Relaxed structures from a DFT study of an adlayer of CH3 on Rh(111)

They can include metastable forms and reference structures, such as a clean host or a free molecule. Learned potentials proposed many of the starting structures, and made any amorphous part.

A slab (C11H33Rh64), relaxed in rev-vdW-DF2 with the first 32 atoms held:
108
Lattice="10.7803 0 0 -5.3901 9.336 0 0 0 22.5" pbc="T T F"
Rh 0 1.556 6
Rh 2.695 1.556 6
Rh 5.39 1.556 6
Rh 8.085 1.556 6
Rh -1.347 3.89 6
Rh 1.347 3.89 6
Rh 4.043 3.89 6
Rh 6.738 3.89 6
Rh -2.695 6.224 6
Rh 0 6.224 6
Rh 2.695 6.224 6
Rh 5.39 6.224 6
Rh -4.043 8.558 6
Rh -1.348 8.558 6
Rh 1.348 8.558 6
Rh 4.043 8.558 6
Rh 1.347 0.778 8.2
Rh 4.043 0.778 8.2
Rh 6.738 0.778 8.2
Rh 9.433 0.778 8.2
Rh 0 3.112 8.2
Rh 2.695 3.112 8.2
Rh 5.39 3.112 8.2
Rh 8.085 3.112 8.2
Rh -1.347 5.446 8.2
Rh 1.347 5.446 8.2
Rh 4.043 5.446 8.2
Rh 6.738 5.446 8.2
Rh -2.695 7.78 8.2
Rh 0 7.78 8.2
Rh 2.695 7.78 8.2
Rh 5.39 7.78 8.2
Rh 5.388 0.003 10.35
Rh -0.01 4.68 10.344
Rh -1.343 2.326 10.356
Rh 1.347 2.336 10.373
Rh 4.046 2.346 10.377
Rh 6.729 2.328 10.36
Rh 2.703 4.681 10.374
Rh 5.388 4.691 10.385
Rh 8.062 4.684 10.354
Rh -1.368 6.99 10.377
Rh 1.35 6.989 10.375
Rh 4.05 7.008 10.429
Rh 6.722 7.013 10.434
Rh -5.386 9.329 10.421
Rh -2.706 9.331 10.404
Rh 2.709 9.314 10.382
Rh -1.361 3.902 12.447
Rh 2.714 1.566 12.525
Rh 8.081 1.569 12.511
Rh 1.303 3.942 12.469
Rh 6.705 3.873 12.501
Rh -1.378 8.566 12.49
Rh 1.374 8.574 12.477
Rh 4.011 3.869 12.569
Rh 4.018 8.612 12.646
Rh 5.4 1.535 12.679
Rh 0.025 1.596 12.689
Rh -2.713 6.212 12.696
Rh -0.005 6.227 12.711
Rh 2.713 6.236 12.692
Rh 5.38 6.172 12.658
Rh -4.02 8.588 12.681
C -0.042 7.798 14.132
C 7.887 2.942 14.167
H 0.871 8.448 14.306
H -0.913 8.518 14.302
C 3.223 3.041 14.351
H 0.828 4.082 14.411
C 0.136 4.949 14.392
H 3.004 1.955 14.504
H 6.979 3.503 14.491
H 8.751 3.46 14.583
H 7.796 1.981 14.697
H -0.831 4.551 14.69
C 5.387 5.598 14.686
C -3.541 8.868 14.71
C 3.587 8.977 14.674
C 5.514 1.362 14.78
C 0.112 1.889 14.768
H 2.402 3.597 14.797
C -2.578 6.104 14.79
C 2.628 6.279 14.782
H 1.936 0.576 14.997
H 9.002 0.688 14.952
H 4.12 3.208 14.952
H 6.247 5.006 14.982
H 4.489 5.07 14.978
H -2.631 8.356 15.011
H 2.631 8.559 14.983
H 6.37 0.756 15.103
H 1.05 2.349 15.087
H -0.711 2.506 15.135
H -2.604 5.071 15.145
H 1.78 6.862 15.14
H -0.081 7.23 15.07
H 0.045 0.914 15.236
H 4.597 0.914 15.185
H 5.635 2.355 15.228
H 2.548 5.263 15.171
H 0.483 5.575 15.216
H -3.424 6.626 15.216
H -1.664 6.564 15.162
H 5.432 6.569 15.2
H 3.528 6.733 15.168
H -4.395 8.422 15.24
H 4.397 8.452 15.199

A slab (C11H33Rh64), relaxed in rev-vdW-DF2 with the first 32 atoms held:
108
Lattice="10.7803 0 0 -5.3901 9.336 0 0 0 22.5" pbc="T T F"
Rh 0 1.556 6
Rh 2.695 1.556 6
Rh 5.39 1.556 6
Rh 8.085 1.556 6
Rh -1.347 3.89 6
Rh 1.347 3.89 6
Rh 4.043 3.89 6
Rh 6.738 3.89 6
Rh -2.695 6.224 6
Rh 0 6.224 6
Rh 2.695 6.224 6
Rh 5.39 6.224 6
Rh -4.043 8.558 6
Rh -1.348 8.558 6
Rh 1.348 8.558 6
Rh 4.043 8.558 6
Rh 1.347 0.778 8.2
Rh 4.043 0.778 8.2
Rh 6.738 0.778 8.2
Rh 9.433 0.778 8.2
Rh 0 3.112 8.2
Rh 2.695 3.112 8.2
Rh 5.39 3.112 8.2
Rh 8.085 3.112 8.2
Rh -1.347 5.446 8.2
Rh 1.347 5.446 8.2
Rh 4.043 5.446 8.2
Rh 6.738 5.446 8.2
Rh -2.695 7.78 8.2
Rh 0 7.78 8.2
Rh 2.695 7.78 8.2
Rh 5.39 7.78 8.2
Rh 6.735 6.996 10.349
Rh -0.011 9.331 10.335
Rh 5.373 9.326 10.339
Rh 2.701 0.005 10.383
Rh 1.327 2.328 10.378
Rh 4.021 2.339 10.389
Rh 6.722 2.336 10.385
Rh 9.41 2.353 10.383
Rh -2.686 4.688 10.373
Rh -0.016 4.68 10.402
Rh 2.687 4.657 10.405
Rh 5.383 4.663 10.415
Rh -1.335 7.018 10.377
Rh 1.351 6.989 10.356
Rh 4.056 6.997 10.388
Rh 2.699 9.333 10.381
Rh -4.082 8.571 12.446
Rh 1.307 8.557 12.44
Rh -0.059 1.495 12.466
Rh 5.352 1.55 12.496
Rh 1.326 3.905 12.544
Rh 6.773 3.893 12.525
Rh 2.711 6.194 12.523
Rh -2.676 6.26 12.483
Rh 4.062 3.864 12.645
Rh 8.025 1.529 12.674
Rh 2.6 1.58 12.699
Rh 5.442 6.212 12.686
Rh 0.02 6.264 12.68
Rh -1.338 3.883 12.811
Rh 3.996 8.516 12.777
Rh -1.381 8.579 12.758
C 5.091 0.221 14.295
H 5.314 1.347 14.34
H 2.706 6.339 14.336
C 2.989 7.468 14.332
C 10.291 0.031 14.449
H -0.301 1.121 14.415
C -0.004 3.607 14.424
H 1.12 3.858 14.383
H 7.077 4.044 14.433
H -3.014 6.874 14.379
C -2.443 7.826 14.42
C 8.19 4.242 14.465
H 0.655 9.082 14.55
C 4.318 3.684 14.716
H 2.09 7.978 14.687
H -4.935 8.876 14.684
C 7.807 1.443 14.761
C 2.288 1.585 14.779
H -2.455 5.261 14.832
C 5.636 6.282 14.782
C 0.176 6.413 14.773
H -3.16 8.579 14.763
H -0.048 2.616 14.875
H 5.295 4.038 15.038
H 7.646 0.424 15.12
H 1.406 1.028 15.095
H 6.974 2.07 15.098
H 4.199 2.662 15.058
H 1.017 5.814 15.138
H 0.309 7.434 15.129
H 4.451 0.117 15.179
H 8.733 1.809 15.213
H 2.197 2.601 15.164
H 8.523 3.558 15.247
H -0.327 4.317 15.183
H 3.532 4.305 15.176
H 6.426 5.624 15.152
H 4.699 5.935 15.212
H -0.75 6.029 15.211
H 5.846 7.284 15.154
H 3.709 7.453 15.151
H -1.702 7.684 15.211
H 3.152 1.127 15.259
H 4.227 9.249 15.304

A slab (C12H36Rh64), relaxed in rev-vdW-DF2 with the first 32 atoms held:
112
Lattice="10.7803 0 0 -5.3901 9.336 0 0 0 22.5" pbc="T T F"
Rh 0 1.556 6
Rh 2.695 1.556 6
Rh 5.39 1.556 6
Rh 8.085 1.556 6
Rh -1.347 3.89 6
Rh 1.347 3.89 6
Rh 4.043 3.89 6
Rh 6.738 3.89 6
Rh -2.695 6.224 6
Rh 0 6.224 6
Rh 2.695 6.224 6
Rh 5.39 6.224 6
Rh -4.043 8.558 6
Rh -1.348 8.558 6
Rh 1.348 8.558 6
Rh 4.043 8.558 6
Rh 1.347 0.778 8.2
Rh 4.043 0.778 8.2
Rh 6.738 0.778 8.2
Rh 9.433 0.778 8.2
Rh 0 3.112 8.2
Rh 2.695 3.112 8.2
Rh 5.39 3.112 8.2
Rh 8.085 3.112 8.2
Rh -1.347 5.446 8.2
Rh 1.347 5.446 8.2
Rh 4.043 5.446 8.2
Rh 6.738 5.446 8.2
Rh -2.695 7.78 8.2
Rh 0 7.78 8.2
Rh 2.695 7.78 8.2
Rh 5.39 7.78 8.2
Rh 1.345 6.995 10.331
Rh 6.735 6.995 10.331
Rh 0.009 0.002 10.374
Rh 2.708 0.018 10.393
Rh 5.399 0.002 10.374
Rh 8.098 0.018 10.393
Rh 1.362 2.329 10.417
Rh 4.039 2.326 10.405
Rh 6.752 2.329 10.417
Rh 9.429 2.326 10.405
Rh -0.008 4.651 10.353
Rh 2.672 4.667 10.37
Rh 5.382 4.651 10.353
Rh 8.062 4.667 10.37
Rh -1.364 7.008 10.374
Rh 4.026 7.008 10.374
Rh 0.007 6.23 12.436
Rh 5.397 6.23 12.436
Rh -0.016 1.559 12.506
Rh 5.375 1.559 12.506
Rh -1.407 3.881 12.491
Rh 3.983 3.881 12.491
Rh -4.008 8.542 12.475
Rh 1.382 8.542 12.475
Rh 1.277 3.902 12.695
Rh 6.668 3.902 12.695
Rh -2.698 6.223 12.711
Rh 2.692 6.223 12.711
Rh -1.299 8.561 12.7
Rh 4.091 8.561 12.7
Rh 2.695 1.562 13.047
Rh 8.085 1.562 13.048
H -1.451 4.152 14.313
H 3.939 4.152 14.313
C -1.684 5.263 14.285
C 3.707 5.263 14.285
C -3.763 7.168 14.285
C 1.627 7.168 14.285
H -3.986 8.273 14.329
H 1.403 8.273 14.329
H 0.461 0.811 14.4
H 5.851 0.811 14.401
H -0.631 2.292 14.633
H 4.759 2.292 14.632
H -0.751 5.73 14.599
H 4.64 5.73 14.599
H 0.679 6.707 14.566
H 6.069 6.707 14.566
C 1.471 1.139 14.7
C 6.861 1.138 14.701
C 3.739 1.985 14.848
C 9.129 1.985 14.849
C 1.063 4.106 14.776
C 6.452 4.106 14.776
C -1.149 8.361 14.786
C 4.241 8.361 14.786
H 0.988 5.142 15.1
H 6.378 5.142 15.1
H -2.384 5.323 15.125
H 3.007 5.324 15.125
H -3.081 7.063 15.134
H 2.309 7.064 15.134
H -1.051 7.322 15.098
H 4.339 7.322 15.098
H 0.196 3.582 15.183
H 5.586 3.582 15.183
H 1.955 3.692 15.239
H 7.345 3.692 15.24
H -2.066 8.746 15.23
H 3.324 8.747 15.23
H -0.309 8.911 15.219
H 5.082 8.911 15.219
H 1.891 0.316 15.29
H 7.281 0.316 15.291
H 1.36 1.993 15.363
H 6.751 1.993 15.364
H 3.257 2.798 15.398
H 8.647 2.798 15.399
H 3.776 1.118 15.504
H 9.166 1.118 15.505

A slab (C12H36Rh64), relaxed in rev-vdW-DF2 with the first 32 atoms held:
112
Lattice="10.7803 0 0 -5.3901 9.336 0 0 0 22.5" pbc="T T F"
Rh 0 1.556 6
Rh 2.695 1.556 6
Rh 5.39 1.556 6
Rh 8.085 1.556 6
Rh -1.347 3.89 6
Rh 1.347 3.89 6
Rh 4.043 3.89 6
Rh 6.738 3.89 6
Rh -2.695 6.224 6
Rh 0 6.224 6
Rh 2.695 6.224 6
Rh 5.39 6.224 6
Rh -4.043 8.558 6
Rh -1.348 8.558 6
Rh 1.348 8.558 6
Rh 4.043 8.558 6
Rh 1.347 0.778 8.2
Rh 4.043 0.778 8.2
Rh 6.738 0.778 8.2
Rh 9.433 0.778 8.2
Rh 0 3.112 8.2
Rh 2.695 3.112 8.2
Rh 5.39 3.112 8.2
Rh 8.085 3.112 8.2
Rh -1.347 5.446 8.2
Rh 1.347 5.446 8.2
Rh 4.043 5.446 8.2
Rh 6.738 5.446 8.2
Rh -2.695 7.78 8.2
Rh 0 7.78 8.2
Rh 2.695 7.78 8.2
Rh 5.39 7.78 8.2
Rh 2.706 0.014 10.376
Rh 8.096 0.014 10.376
Rh -1.346 2.334 10.389
Rh 1.362 2.336 10.392
Rh 4.044 2.334 10.39
Rh 6.753 2.336 10.392
Rh -0.009 4.659 10.351
Rh 2.674 4.679 10.38
Rh 5.381 4.659 10.351
Rh 8.064 4.679 10.38
Rh -1.373 7.004 10.391
Rh 1.338 7.001 10.39
Rh 4.017 7.004 10.391
Rh 6.728 7.001 10.39
Rh -0.001 9.329 10.353
Rh 5.389 9.329 10.354
Rh -0.013 1.555 12.471
Rh 5.376 1.555 12.471
Rh -1.393 3.862 12.476
Rh 3.998 3.861 12.476
Rh -0.001 6.221 12.474
Rh 5.389 6.221 12.474
Rh -4.011 8.541 12.474
Rh 1.379 8.541 12.475
Rh 1.303 3.862 12.679
Rh 6.694 3.862 12.679
Rh -1.313 8.533 12.676
Rh 4.077 8.533 12.676
Rh -2.764 6.225 12.848
Rh 2.627 6.225 12.849
Rh 2.753 1.55 12.87
Rh 8.143 1.55 12.868
C 1.481 0.724 14.3
C 6.871 0.723 14.298
H -1.419 4.265 14.33
H 3.972 4.265 14.33
C -1.504 5.384 14.274
C 3.887 5.383 14.274
H 1.394 8.943 14.349
H 0.445 1.112 14.381
H 5.835 1.111 14.382
H -0.468 5.773 14.371
H 4.923 5.773 14.371
H -3.994 8.945 14.351
H -0.718 2.602 14.632
H 4.673 2.6 14.633
H 0.7 7.278 14.613
H 6.091 7.28 14.611
C 3.726 2.07 14.716
C 9.116 2.07 14.715
C -3.746 6.743 14.691
C 1.645 6.743 14.692
C 1.157 3.749 14.774
C 6.547 3.748 14.773
C -1.179 8.413 14.771
C 4.211 8.413 14.771
H -1.083 7.395 15.145
H 4.307 7.394 15.145
H 1.059 2.732 15.153
H 6.45 2.732 15.151
H 2.072 4.167 15.193
H 7.463 4.166 15.194
H 0.315 4.324 15.168
H 5.705 4.322 15.169
H -2.095 8.83 15.191
H 3.295 8.83 15.191
H -0.337 8.986 15.169
H 5.054 8.985 15.169
H 1.923 0.947 15.282
H 7.314 0.943 15.281
H 3.908 1.164 15.289
H 9.298 1.163 15.286
H 3.04 2.699 15.28
H 8.428 2.696 15.279
H -1.953 5.599 15.256
H 3.438 5.598 15.256
H 1.458 5.835 15.258
H 6.846 5.836 15.257
H -3.055 7.362 15.26
H 2.334 7.363 15.26

A slab (C12H36Rh64), relaxed in rev-vdW-DF2 with the first 32 atoms held:
112
Lattice="10.7803 0 0 -5.3901 9.336 0 0 0 22.5" pbc="T T F"
Rh 0 1.556 6
Rh 2.695 1.556 6
Rh 5.39 1.556 6
Rh 8.085 1.556 6
Rh -1.347 3.89 6
Rh 1.347 3.89 6
Rh 4.043 3.89 6
Rh 6.738 3.89 6
Rh -2.695 6.224 6
Rh 0 6.224 6
Rh 2.695 6.224 6
Rh 5.39 6.224 6
Rh -4.043 8.558 6
Rh -1.348 8.558 6
Rh 1.348 8.558 6
Rh 4.043 8.558 6
Rh 1.347 0.778 8.2
Rh 4.043 0.778 8.2
Rh 6.738 0.778 8.2
Rh 9.433 0.778 8.2
Rh 0 3.112 8.2
Rh 2.695 3.112 8.2
Rh 5.39 3.112 8.2
Rh 8.085 3.112 8.2
Rh -1.347 5.446 8.2
Rh 1.347 5.446 8.2
Rh 4.043 5.446 8.2
Rh 6.738 5.446 8.2
Rh -2.695 7.78 8.2
Rh 0 7.78 8.2
Rh 2.695 7.78 8.2
Rh 5.39 7.78 8.2
Rh 2.676 4.663 10.345
Rh 8.066 4.663 10.345
Rh -5.384 9.332 10.346
Rh 0.006 9.332 10.346
Rh 2.684 0.001 10.401
Rh 8.074 0.001 10.401
Rh -1.337 2.328 10.366
Rh 1.358 2.347 10.389
Rh 4.053 2.328 10.367
Rh 6.748 2.347 10.39
Rh 0.004 4.667 10.402
Rh 5.394 4.667 10.402
Rh -1.363 6.995 10.367
Rh 1.333 7.014 10.385
Rh 4.027 6.995 10.367
Rh 6.723 7.014 10.385
Rh 0.024 1.537 12.471
Rh 5.414 1.537 12.471
Rh -1.385 3.889 12.467
Rh 4.005 3.889 12.467
Rh -2.737 6.195 12.467
Rh 2.653 6.196 12.467
Rh -1.323 8.555 12.47
Rh 4.067 8.554 12.469
Rh 2.726 1.572 12.685
Rh 8.117 1.573 12.684
Rh -0.047 6.239 12.683
Rh 5.343 6.239 12.682
Rh 1.276 3.871 12.874
Rh 6.665 3.87 12.876
Rh -3.984 8.539 12.851
Rh 1.407 8.54 12.85
C 0.184 0.019 14.337
C 5.575 0.019 14.339
H 0.114 1.131 14.385
H 5.507 1.13 14.388
H -1.844 4.298 14.428
H 3.551 4.299 14.424
C 2.512 4.674 14.358
C 7.9 4.676 14.361
H -2.815 5.785 14.407
H 2.573 5.783 14.407
H -0.849 8.971 14.425
H 4.54 8.972 14.424
H -2.032 7.445 14.529
H 3.359 7.444 14.527
H -0.67 2.794 14.562
H 4.723 2.788 14.563
C -2.97 7.987 14.648
C 2.421 7.987 14.646
C 0.272 3.327 14.681
C 5.663 3.325 14.684
C 2.869 1.658 14.784
C 8.261 1.659 14.783
C -0.183 6.332 14.782
C 5.206 6.332 14.782
H 3.724 1.089 15.159
H 9.116 1.092 15.158
H 1.965 1.227 15.213
H 7.357 1.225 15.212
H 2.963 2.671 15.173
H 8.351 2.672 15.172
H -1.036 5.766 15.165
H 4.352 5.767 15.165
H 0.724 5.899 15.203
H 6.112 5.898 15.203
H -0.27 7.346 15.169
H 5.121 7.347 15.168
H -3.65 7.361 15.227
H 1.741 7.364 15.226
H -2.761 8.884 15.224
H 2.633 8.885 15.22
H 0.948 2.694 15.256
H 6.34 2.695 15.26
H 0.072 4.226 15.26
H 5.458 4.224 15.26
H 2.063 4.415 15.328
H 7.448 4.422 15.331
H -4.744 9.111 15.305
H 0.649 9.11 15.306

A slab (C12H36Rh64), relaxed in rev-vdW-DF2 with the first 32 atoms held:
112
Lattice="10.7803 0 0 -5.3901 9.336 0 0 0 22.5" pbc="T T F"
Rh 0 1.556 6
Rh 2.695 1.556 6
Rh 5.39 1.556 6
Rh 8.085 1.556 6
Rh -1.347 3.89 6
Rh 1.347 3.89 6
Rh 4.043 3.89 6
Rh 6.738 3.89 6
Rh -2.695 6.224 6
Rh 0 6.224 6
Rh 2.695 6.224 6
Rh 5.39 6.224 6
Rh -4.043 8.558 6
Rh -1.348 8.558 6
Rh 1.348 8.558 6
Rh 4.043 8.558 6
Rh 1.347 0.778 8.2
Rh 4.043 0.778 8.2
Rh 6.738 0.778 8.2
Rh 9.433 0.778 8.2
Rh 0 3.112 8.2
Rh 2.695 3.112 8.2
Rh 5.39 3.112 8.2
Rh 8.085 3.112 8.2
Rh -1.347 5.446 8.2
Rh 1.347 5.446 8.2
Rh 4.043 5.446 8.2
Rh 6.738 5.446 8.2
Rh -2.695 7.78 8.2
Rh 0 7.78 8.2
Rh 2.695 7.78 8.2
Rh 5.39 7.78 8.2
Rh 1.352 2.355 10.343
Rh 6.742 2.355 10.343
Rh -2.696 9.327 10.338
Rh 2.694 9.327 10.338
Rh -1.342 2.354 10.36
Rh 4.048 2.354 10.36
Rh -2.702 4.689 10.443
Rh -0.012 4.667 10.39
Rh 2.688 4.689 10.442
Rh 5.378 4.666 10.39
Rh -1.368 6.99 10.406
Rh 1.331 6.97 10.416
Rh 4.022 6.99 10.406
Rh 6.721 6.971 10.416
Rh -0.009 9.316 10.354
Rh 5.381 9.316 10.354
Rh 0.014 1.557 12.464
Rh 2.701 1.555 12.464
Rh 5.405 1.557 12.464
Rh 8.091 1.555 12.464
Rh -0.025 6.212 12.534
Rh 5.365 6.212 12.534
Rh -4.029 8.565 12.48
Rh 1.361 8.565 12.481
Rh -1.348 3.787 12.642
Rh 4.042 3.787 12.642
Rh -1.33 8.607 12.642
Rh 4.06 8.606 12.642
Rh 1.348 3.9 12.663
Rh 6.738 3.899 12.664
Rh -2.729 6.294 12.971
Rh 2.661 6.293 12.971
C 1.456 0.737 14.108
C 6.847 0.738 14.108
H -0.362 5.564 14.292
H 5.029 5.564 14.292
H 2.357 1.196 14.539
H 7.747 1.196 14.542
C -1.348 6.075 14.513
C 4.043 6.075 14.514
H -3.926 9.046 14.512
H 1.463 9.046 14.511
H 0.591 1.222 14.566
H 5.982 1.222 14.565
C -1.299 3.021 14.614
C 4.091 3.021 14.614
H 0.73 7.335 14.663
H 6.121 7.334 14.663
C -1.207 9.059 14.698
C 4.183 9.058 14.697
H -0.433 2.412 14.836
H 4.957 2.411 14.835
C 1.381 3.863 14.757
C 6.772 3.863 14.758
C -3.702 6.84 14.807
C 1.687 6.84 14.808
H 4.215 0.787 14.911
H 9.604 0.787 14.911
H 3.201 2.486 14.922
H 8.591 2.486 14.921
H -1.148 6.999 15.037
H 4.242 6.999 15.038
H 1.346 2.836 15.127
H 6.735 2.837 15.127
H 2.292 4.319 15.121
H 7.683 4.319 15.122
H 0.533 4.395 15.182
H 5.923 4.396 15.183
H -1.795 5.387 15.234
H 3.595 5.386 15.234
H -0.323 8.611 15.161
H 5.068 8.611 15.16
H -2.093 8.674 15.197
H 3.297 8.673 15.196
H -1.218 3.889 15.265
H 4.173 3.889 15.265
H 1.515 5.941 15.393
H 6.908 5.941 15.394
H -3.059 7.493 15.397
H 2.331 7.491 15.399

A slab (C13H39Rh64), relaxed in rev-vdW-DF2 with the first 32 atoms held:
116
Lattice="10.7803 0 0 -5.3901 9.336 0 0 0 22.5" pbc="T T F"
Rh 0 1.556 6
Rh 2.695 1.556 6
Rh 5.39 1.556 6
Rh 8.085 1.556 6
Rh -1.347 3.89 6
Rh 1.347 3.89 6
Rh 4.043 3.89 6
Rh 6.738 3.89 6
Rh -2.695 6.224 6
Rh 0 6.224 6
Rh 2.695 6.224 6
Rh 5.39 6.224 6
Rh -4.043 8.558 6
Rh -1.348 8.558 6
Rh 1.348 8.558 6
Rh 4.043 8.558 6
Rh 1.347 0.778 8.2
Rh 4.043 0.778 8.2
Rh 6.738 0.778 8.2
Rh 9.433 0.778 8.2
Rh 0 3.112 8.2
Rh 2.695 3.112 8.2
Rh 5.39 3.112 8.2
Rh 8.085 3.112 8.2
Rh -1.347 5.446 8.2
Rh 1.347 5.446 8.2
Rh 4.043 5.446 8.2
Rh 6.738 5.446 8.2
Rh -2.695 7.78 8.2
Rh 0 7.78 8.2
Rh 2.695 7.78 8.2
Rh 5.39 7.78 8.2
Rh -1.35 2.34 10.318
Rh -4.027 7.017 10.345
Rh 2.7 0.003 10.378
Rh 5.367 0.009 10.37
Rh 10.772 0.001 10.372
Rh 1.346 2.345 10.371
Rh 4.035 2.354 10.377
Rh 6.728 2.35 10.375
Rh -2.696 4.692 10.39
Rh 0.002 4.687 10.397
Rh 2.682 4.672 10.437
Rh 5.382 4.675 10.391
Rh -1.359 7.028 10.37
Rh 1.331 7.024 10.355
Rh 4.042 7.007 10.392
Rh 2.697 9.334 10.381
Rh -0.055 1.548 12.51
Rh 2.707 1.592 12.544
Rh 5.375 1.591 12.532
Rh 8.097 1.559 12.508
Rh -1.34 3.883 12.505
Rh -0.02 6.221 12.495
Rh 2.644 6.247 12.524
Rh 5.428 6.246 12.519
Rh -4.072 8.566 12.501
Rh 1.28 8.639 12.51
Rh 4.055 3.941 12.653
Rh 6.747 3.886 12.695
Rh -2.697 6.245 12.683
Rh 1.326 3.875 13.018
Rh 4.033 8.506 13.012
H 2.675 0.081 13.3
C -1.342 2.345 14.141
C 1.997 2.317 14.245
H 2.099 6.56 14.249
C -1.334 6.889 14.163
H -0.169 6.933 14.171
C 5.992 0.371 14.265
C 6.837 6.73 14.33
H -1.641 7.961 14.259
H 5.125 1.131 14.41
H -1.434 3.423 14.43
H 5.725 6.531 14.408
H 8.51 1.864 14.534
C 2.92 7.349 14.462
C 4.05 4.332 14.708
H -3.808 7.778 14.651
H 0.2 8.751 14.692
H 1.22 1.752 14.775
H -0.527 1.974 14.768
C 6.943 3.77 14.782
H 0.344 0.2 14.891
H 6.815 0.719 14.903
C 4.804 8.96 14.942
H 2.749 2.607 14.982
C 0.739 4.46 15
H -0.293 4.817 15.011
H 4.671 5.183 14.991
H 2.342 8.077 15.044
H 6.799 2.737 15.122
H 7.927 4.124 15.112
H 3.043 4.512 15.073
H 7.254 6.088 15.113
H -1.546 6.312 15.073
H 3.617 6.835 15.129
H 4.463 3.419 15.151
H 6.196 4.392 15.263
H 1.382 5.268 15.37
H 9.424 0.195 15.478
H 5.015 8.05 15.509
H 0.816 3.616 15.7
Rh -1.311 9.142 15.948
H 1.663 0.032 16.799
H 5.396 1.874 16.821
H -0.113 6.997 16.782
H 3.62 2.129 17.003
C 4.446 1.407 17.129
H -3.149 7.683 17.058
C -0.113 8.038 17.147
H 0.911 8.446 17.104
C -2.882 8.749 17.152
H 4.51 1.126 18.19
H -0.466 8.059 18.187
H -2.695 8.979 18.211

A slab (C13H39Rh64), relaxed in rev-vdW-DF2 with the first 32 atoms held:
116
Lattice="10.7803 0 0 -5.3901 9.336 0 0 0 22.5" pbc="T T F"
Rh 0 1.556 6
Rh 2.695 1.556 6
Rh 5.39 1.556 6
Rh 8.085 1.556 6
Rh -1.347 3.89 6
Rh 1.347 3.89 6
Rh 4.043 3.89 6
Rh 6.738 3.89 6
Rh -2.695 6.224 6
Rh 0 6.224 6
Rh 2.695 6.224 6
Rh 5.39 6.224 6
Rh -4.043 8.558 6
Rh -1.348 8.558 6
Rh 1.348 8.558 6
Rh 4.043 8.558 6
Rh 1.347 0.778 8.2
Rh 4.043 0.778 8.2
Rh 6.738 0.778 8.2
Rh 9.433 0.778 8.2
Rh 0 3.112 8.2
Rh 2.695 3.112 8.2
Rh 5.39 3.112 8.2
Rh 8.085 3.112 8.2
Rh -1.347 5.446 8.2
Rh 1.347 5.446 8.2
Rh 4.043 5.446 8.2
Rh 6.738 5.446 8.2
Rh -2.695 7.78 8.2
Rh 0 7.78 8.2
Rh 2.695 7.78 8.2
Rh 5.39 7.78 8.2
Rh 8.107 0.025 10.353
Rh -1.341 2.332 10.351
Rh 1.349 2.328 10.369
Rh 4.031 2.335 10.378
Rh 6.738 2.32 10.373
Rh -0.016 4.686 10.361
Rh 2.677 4.691 10.379
Rh 5.373 4.682 10.37
Rh 8.074 4.67 10.36
Rh -1.34 7.015 10.423
Rh 1.326 6.991 10.376
Rh 4.046 7.013 10.416
Rh 6.72 7.003 10.409
Rh -5.382 9.335 10.367
Rh -2.683 9.324 10.436
Rh -0.006 9.329 10.35
Rh -0.004 1.647 12.535
Rh -1.405 3.943 12.496
Rh 1.339 3.874 12.5
Rh 3.979 3.922 12.491
Rh 6.706 3.908 12.535
Rh -2.766 6.223 12.497
Rh 1.418 8.605 12.471
Rh 5.403 1.648 12.597
Rh 2.505 6.232 12.602
Rh -4.056 8.564 12.552
Rh 4.118 8.597 12.609
Rh 2.696 1.576 12.691
Rh 8.142 1.601 12.663
Rh -1.369 8.565 12.808
Rh 5.334 6.123 13.174
H 2.8 7.858 13.461
C 5.577 0.049 13.709
H 0.21 6.537 13.917
C -1.8 4.974 14.247
C 0.254 2.823 14.319
H -2.319 5.97 14.308
C 1.213 6.32 14.284
C 5.629 2.784 14.373
H 3.127 4.708 14.42
C 5.177 8.803 14.437
H 6.382 3.615 14.471
H 0.985 3.666 14.466
H -4.519 8.53 14.531
H 4.676 3.192 14.697
H -0.822 5.168 14.699
C 3.966 5.382 14.693
H 5.754 0.183 14.808
H -0.272 0.49 14.791
C 8.221 1.538 14.755
C 2.858 1.658 14.777
H -0.678 3.144 14.774
H 0.686 2.02 14.916
H -2.4 4.33 14.902
H 1.251 5.4 14.881
H 1.619 7.14 14.923
C -1.682 8.164 14.871
H 7.555 0.74 15.108
H 9.211 1.327 15.149
H 3.852 1.365 15.111
H 5.955 2.046 15.113
H 2.663 2.681 15.125
C 6.257 6.19 15.091
H -3.652 6.834 15.054
H -1.293 7.172 15.132
H 4.645 8.148 15.135
H 2.127 0.969 15.219
H 7.9 2.496 15.174
H 3.541 6.267 15.178
H -2.735 8.213 15.16
H 4.556 4.831 15.429
H 6.562 5.194 15.429
H -1.221 8.931 15.531
H 5.561 6.606 15.825
Rh 0.522 8.105 16.336
H 2.976 8.748 16.815
H 0.089 5.751 17.232
H 2.701 7.02 17.255
C 2.29 8.044 17.318
H 0.121 9.137 17.407
C -0.186 6.738 17.645
H -1.282 6.84 17.684
H 2.213 8.323 18.378
H 0.232 6.843 18.655
